Relaxed structures from a DFT study of HCl adsorbed on Si-terminated NiSi2(111)

They can include metastable forms and reference structures, such as a clean host or a free molecule. Learned potentials proposed many of the starting structures, and made any amorphous part.

A slab (ClHNi36Si72), relaxed in rev-vdW-DF2 with the first 54 atoms held:
110
Lattice="11.5344 0 0 -5.7672 9.9891 0 0 0 27.5" pbc="T T F"
Si 0 2.22 6
Si 3.845 2.22 6
Si 7.69 2.22 6
Si -1.922 5.55 6
Si 1.922 5.55 6
Si 5.767 5.55 6
Si -3.845 8.879 6
Si 0 8.879 6
Si 3.845 8.879 6
Ni 1.922 1.11 6.785
Ni 5.767 1.11 6.785
Ni 9.612 1.11 6.785
Ni 0 4.44 6.785
Ni 3.845 4.44 6.785
Ni 7.69 4.44 6.785
Ni -1.922 7.769 6.785
Ni 1.922 7.769 6.785
Ni 5.767 7.769 6.785
Si 0 0 7.57
Si 3.845 0 7.57
Si 7.69 0 7.57
Si -1.922 3.33 7.57
Si 1.922 3.33 7.57
Si 5.767 3.33 7.57
Si -3.845 6.659 7.57
Si 0 6.659 7.57
Si 3.845 6.659 7.57
Si 1.922 1.11 9.139
Si 5.767 1.11 9.139
Si 9.612 1.11 9.139
Si 0 4.44 9.139
Si 3.845 4.44 9.139
Si 7.69 4.44 9.139
Si -1.922 7.769 9.139
Si 1.922 7.769 9.139
Si 5.767 7.769 9.139
Ni 0 0 9.924
Ni 3.845 0 9.924
Ni 7.69 0 9.924
Ni -1.922 3.33 9.924
Ni 1.922 3.33 9.924
Ni 5.767 3.33 9.924
Ni -3.845 6.659 9.924
Ni 0 6.659 9.924
Ni 3.845 6.659 9.924
Si 0 2.22 10.709
Si 3.845 2.22 10.709
Si 7.69 2.22 10.709
Si -1.922 5.55 10.709
Si 1.922 5.55 10.709
Si 5.767 5.55 10.709
Si -3.845 8.879 10.709
Si 0 8.879 10.709
Si 3.845 8.879 10.709
Si -1.889 3.31 12.271
Si 1.956 3.31 12.271
Si 5.801 3.31 12.271
Si -3.811 6.64 12.271
Si 0.034 6.64 12.271
Si 3.879 6.64 12.271
Si -5.734 9.969 12.271
Si -1.888 9.969 12.271
Si 1.956 9.97 12.271
Ni 0.037 2.199 13.064
Ni 3.881 2.199 13.064
Ni 7.726 2.199 13.065
Ni -1.886 5.528 13.065
Ni 1.959 5.529 13.065
Ni 5.804 5.528 13.065
Ni -3.808 8.858 13.064
Ni 0.037 8.858 13.065
Ni 3.881 8.858 13.065
Si 1.961 1.087 13.851
Si 5.806 1.087 13.851
Si 9.651 1.087 13.851
Si 0.039 4.417 13.851
Si 3.884 4.417 13.851
Si 7.729 4.417 13.855
Si -1.883 7.747 13.851
Si 1.961 7.747 13.853
Si 5.806 7.747 13.851
Si 0.057 2.187 15.441
Si 3.898 2.187 15.441
Si 7.745 2.188 15.443
Si -1.868 5.517 15.443
Si 1.978 5.518 15.444
Si 5.823 5.518 15.443
Si -3.79 8.85 15.441
Si 0.055 8.847 15.444
Si 3.9 8.847 15.444
Ni 1.978 1.078 16.159
Ni 5.822 1.078 16.157
Ni 9.668 1.078 16.158
Ni 0.055 4.407 16.158
Ni 3.9 4.407 16.158
Ni 7.745 4.407 16.169
Ni -1.867 7.737 16.158
Ni 1.978 7.737 16.16
Ni 5.823 7.737 16.158
Si -1.863 3.295 16.88
Si 1.978 3.298 16.884
Si 5.817 3.295 16.879
Si -3.79 6.633 16.88
Si 0.054 6.627 16.885
Si 3.901 6.627 16.886
Si -5.712 9.957 16.884
Si -1.867 9.957 16.884
Si 1.978 9.958 16.885
H 7.726 4.401 18.899
Cl 7.708 4.393 20.206

A slab (ClHNi36Si72), relaxed in rev-vdW-DF2 with the first 54 atoms held:
110
Lattice="11.5344 0 0 -5.7672 9.9891 0 0 0 27.5" pbc="T T F"
Si 0 2.22 6
Si 3.845 2.22 6
Si 7.69 2.22 6
Si -1.922 5.55 6
Si 1.922 5.55 6
Si 5.767 5.55 6
Si -3.845 8.879 6
Si 0 8.879 6
Si 3.845 8.879 6
Ni 1.922 1.11 6.785
Ni 5.767 1.11 6.785
Ni 9.612 1.11 6.785
Ni 0 4.44 6.785
Ni 3.845 4.44 6.785
Ni 7.69 4.44 6.785
Ni -1.922 7.769 6.785
Ni 1.922 7.769 6.785
Ni 5.767 7.769 6.785
Si 0 0 7.57
Si 3.845 0 7.57
Si 7.69 0 7.57
Si -1.922 3.33 7.57
Si 1.922 3.33 7.57
Si 5.767 3.33 7.57
Si -3.845 6.659 7.57
Si 0 6.659 7.57
Si 3.845 6.659 7.57
Si 1.922 1.11 9.139
Si 5.767 1.11 9.139
Si 9.612 1.11 9.139
Si 0 4.44 9.139
Si 3.845 4.44 9.139
Si 7.69 4.44 9.139
Si -1.922 7.769 9.139
Si 1.922 7.769 9.139
Si 5.767 7.769 9.139
Ni 0 0 9.924
Ni 3.845 0 9.924
Ni 7.69 0 9.924
Ni -1.922 3.33 9.924
Ni 1.922 3.33 9.924
Ni 5.767 3.33 9.924
Ni -3.845 6.659 9.924
Ni 0 6.659 9.924
Ni 3.845 6.659 9.924
Si 0 2.22 10.709
Si 3.845 2.22 10.709
Si 7.69 2.22 10.709
Si -1.922 5.55 10.709
Si 1.922 5.55 10.709
Si 5.767 5.55 10.709
Si -3.845 8.879 10.709
Si 0 8.879 10.709
Si 3.845 8.879 10.709
Si -1.889 3.31 12.271
Si 1.957 3.311 12.27
Si 5.802 3.31 12.272
Si -3.811 6.64 12.271
Si 0.034 6.64 12.271
Si 3.879 6.64 12.272
Si -5.734 9.97 12.272
Si -1.888 9.97 12.271
Si 1.957 9.97 12.272
Ni 0.038 2.2 13.063
Ni 3.881 2.2 13.063
Ni 7.727 2.198 13.066
Ni -1.885 5.528 13.063
Ni 1.959 5.528 13.063
Ni 5.803 5.528 13.065
Ni -3.809 8.859 13.063
Ni 0.037 8.858 13.064
Ni 3.881 8.859 13.067
Si 5.805 1.088 13.849
Si 9.653 1.089 13.849
Si 1.961 7.745 13.849
Si 1.962 1.088 13.852
Si 0.039 4.418 13.852
Si 3.883 4.417 13.852
Si 7.729 4.418 13.852
Si -1.884 7.747 13.85
Si 5.807 7.746 13.852
Si 0.057 2.19 15.442
Si 3.898 2.19 15.441
Si 7.745 2.186 15.446
Si -1.868 5.518 15.442
Si 1.978 5.516 15.442
Si 5.823 5.518 15.445
Si -3.791 8.847 15.442
Si 0.059 8.849 15.445
Si 3.899 8.849 15.447
Ni 1.978 1.078 16.159
Ni 5.819 1.08 16.153
Ni 9.672 1.081 16.154
Ni 0.055 4.409 16.16
Ni 3.9 4.408 16.159
Ni 7.745 4.408 16.159
Ni -1.867 7.738 16.154
Ni 1.978 7.734 16.153
Ni 5.823 7.738 16.159
Si -1.867 3.299 16.882
Si 1.978 3.299 16.886
Si 5.821 3.298 16.884
Si -3.787 6.629 16.886
Si 0.054 6.628 16.884
Si 3.899 6.627 16.884
Si -5.712 9.958 16.882
Si -1.869 9.957 16.882
Si 1.983 9.961 16.885
H 0.835 9.415 19.087
Cl 0.068 8.984 20.058

A slab (ClHNi36Si72), relaxed in rev-vdW-DF2 with the first 54 atoms held:
110
Lattice="11.5344 0 0 -5.7672 9.9891 0 0 0 27.5" pbc="T T F"
Si 0 2.22 6
Si 3.845 2.22 6
Si 7.69 2.22 6
Si -1.922 5.55 6
Si 1.922 5.55 6
Si 5.767 5.55 6
Si -3.845 8.879 6
Si 0 8.879 6
Si 3.845 8.879 6
Ni 1.922 1.11 6.785
Ni 5.767 1.11 6.785
Ni 9.612 1.11 6.785
Ni 0 4.44 6.785
Ni 3.845 4.44 6.785
Ni 7.69 4.44 6.785
Ni -1.922 7.769 6.785
Ni 1.922 7.769 6.785
Ni 5.767 7.769 6.785
Si 0 0 7.57
Si 3.845 0 7.57
Si 7.69 0 7.57
Si -1.922 3.33 7.57
Si 1.922 3.33 7.57
Si 5.767 3.33 7.57
Si -3.845 6.659 7.57
Si 0 6.659 7.57
Si 3.845 6.659 7.57
Si 1.922 1.11 9.139
Si 5.767 1.11 9.139
Si 9.612 1.11 9.139
Si 0 4.44 9.139
Si 3.845 4.44 9.139
Si 7.69 4.44 9.139
Si -1.922 7.769 9.139
Si 1.922 7.769 9.139
Si 5.767 7.769 9.139
Ni 0 0 9.924
Ni 3.845 0 9.924
Ni 7.69 0 9.924
Ni -1.922 3.33 9.924
Ni 1.922 3.33 9.924
Ni 5.767 3.33 9.924
Ni -3.845 6.659 9.924
Ni 0 6.659 9.924
Ni 3.845 6.659 9.924
Si 0 2.22 10.709
Si 3.845 2.22 10.709
Si 7.69 2.22 10.709
Si -1.922 5.55 10.709
Si 1.922 5.55 10.709
Si 5.767 5.55 10.709
Si -3.845 8.879 10.709
Si 0 8.879 10.709
Si 3.845 8.879 10.709
Si -1.888 3.31 12.271
Si 1.957 3.31 12.271
Si 5.802 3.31 12.271
Si -3.811 6.639 12.271
Si 0.034 6.64 12.271
Si 3.879 6.639 12.271
Si -5.733 9.969 12.271
Si -1.888 9.969 12.271
Si 1.957 9.969 12.271
Ni 0.037 2.198 13.064
Ni 3.882 2.198 13.064
Ni 7.727 2.199 13.065
Ni -1.886 5.528 13.065
Ni 1.959 5.529 13.065
Ni 5.805 5.528 13.065
Ni -3.808 8.858 13.064
Ni 0.037 8.858 13.065
Ni 3.881 8.857 13.065
Si 1.962 1.087 13.851
Si 5.807 1.087 13.851
Si 9.652 1.087 13.85
Si 0.04 4.417 13.85
Si 3.884 4.417 13.851
Si 7.729 4.417 13.855
Si -1.883 7.747 13.851
Si 1.962 7.746 13.853
Si 5.807 7.747 13.851
Si 0.058 2.186 15.441
Si 3.899 2.186 15.441
Si 7.746 2.188 15.443
Si -1.866 5.517 15.443
Si 1.979 5.518 15.444
Si 5.824 5.517 15.443
Si -3.789 8.849 15.441
Si 0.056 8.847 15.444
Si 3.901 8.846 15.444
Ni 1.979 1.077 16.159
Ni 5.824 1.078 16.158
Ni 9.669 1.077 16.157
Ni 0.057 4.407 16.157
Ni 3.901 4.407 16.158
Ni 7.746 4.407 16.169
Ni -1.866 7.737 16.158
Ni 1.979 7.737 16.161
Ni 5.824 7.737 16.158
Si -1.861 3.294 16.879
Si 1.979 3.297 16.884
Si 5.819 3.295 16.88
Si -3.789 6.632 16.88
Si 0.055 6.626 16.885
Si 3.902 6.627 16.886
Si -5.711 9.957 16.884
Si -1.866 9.956 16.885
Si 1.979 9.958 16.885
H 7.768 4.393 18.904
Cl 7.79 4.376 20.212

A slab (ClHNi36Si72), relaxed in rev-vdW-DF2 with the first 54 atoms held:
110
Lattice="11.5344 0 0 -5.7672 9.9891 0 0 0 27.5" pbc="T T F"
Si 0 2.22 6
Si 3.845 2.22 6
Si 7.69 2.22 6
Si -1.922 5.55 6
Si 1.922 5.55 6
Si 5.767 5.55 6
Si -3.845 8.879 6
Si 0 8.879 6
Si 3.845 8.879 6
Ni 1.922 1.11 6.785
Ni 5.767 1.11 6.785
Ni 9.612 1.11 6.785
Ni 0 4.44 6.785
Ni 3.845 4.44 6.785
Ni 7.69 4.44 6.785
Ni -1.922 7.769 6.785
Ni 1.922 7.769 6.785
Ni 5.767 7.769 6.785
Si 0 0 7.57
Si 3.845 0 7.57
Si 7.69 0 7.57
Si -1.922 3.33 7.57
Si 1.922 3.33 7.57
Si 5.767 3.33 7.57
Si -3.845 6.659 7.57
Si 0 6.659 7.57
Si 3.845 6.659 7.57
Si 1.922 1.11 9.139
Si 5.767 1.11 9.139
Si 9.612 1.11 9.139
Si 0 4.44 9.139
Si 3.845 4.44 9.139
Si 7.69 4.44 9.139
Si -1.922 7.769 9.139
Si 1.922 7.769 9.139
Si 5.767 7.769 9.139
Ni 0 0 9.924
Ni 3.845 0 9.924
Ni 7.69 0 9.924
Ni -1.922 3.33 9.924
Ni 1.922 3.33 9.924
Ni 5.767 3.33 9.924
Ni -3.845 6.659 9.924
Ni 0 6.659 9.924
Ni 3.845 6.659 9.924
Si 0 2.22 10.709
Si 3.845 2.22 10.709
Si 7.69 2.22 10.709
Si -1.922 5.55 10.709
Si 1.922 5.55 10.709
Si 5.767 5.55 10.709
Si -3.845 8.879 10.709
Si 0 8.879 10.709
Si 3.845 8.879 10.709
Si -1.888 3.31 12.271
Si 1.957 3.31 12.272
Si 5.801 3.311 12.272
Si -3.81 6.64 12.27
Si 0.035 6.64 12.272
Si 3.879 6.639 12.271
Si -5.733 9.97 12.271
Si -1.888 9.97 12.272
Si 1.956 9.969 12.271
Ni 0.038 2.199 13.064
Ni 3.881 2.199 13.066
Ni 7.726 2.2 13.063
Ni -1.886 5.529 13.063
Ni 1.96 5.527 13.066
Ni 5.806 5.53 13.063
Ni -3.808 8.857 13.063
Ni 0.036 8.858 13.065
Ni 3.882 8.858 13.063
Si 1.961 1.086 13.849
Si 0.038 4.418 13.849
Si 3.886 4.419 13.848
Si 5.807 1.087 13.852
Si 9.651 1.088 13.85
Si 7.729 4.417 13.852
Si -1.884 7.747 13.852
Si 1.962 7.748 13.852
Si 5.807 7.748 13.852
Si 0.059 2.19 15.445
Si 3.899 2.189 15.447
Si 7.744 2.187 15.442
Si -1.868 5.519 15.442
Si 1.978 5.516 15.446
Si 5.825 5.519 15.442
Si -3.789 8.846 15.442
Si 0.056 8.848 15.445
Si 3.899 8.848 15.442
Ni 1.979 1.074 16.153
Ni 5.823 1.078 16.159
Ni 9.668 1.078 16.155
Ni 0.053 4.41 16.153
Ni 3.905 4.411 16.153
Ni 7.746 4.408 16.159
Ni -1.867 7.737 16.159
Ni 1.978 7.738 16.159
Ni 5.823 7.738 16.16
Si -1.868 3.298 16.883
Si 1.984 3.302 16.884
Si 5.823 3.298 16.882
Si -3.789 6.628 16.887
Si 0.054 6.627 16.884
Si 3.901 6.629 16.882
Si -5.713 9.957 16.883
Si -1.868 9.957 16.884
Si 1.98 9.959 16.886
H 0.887 2.683 19.084
Cl 0.129 2.242 20.057
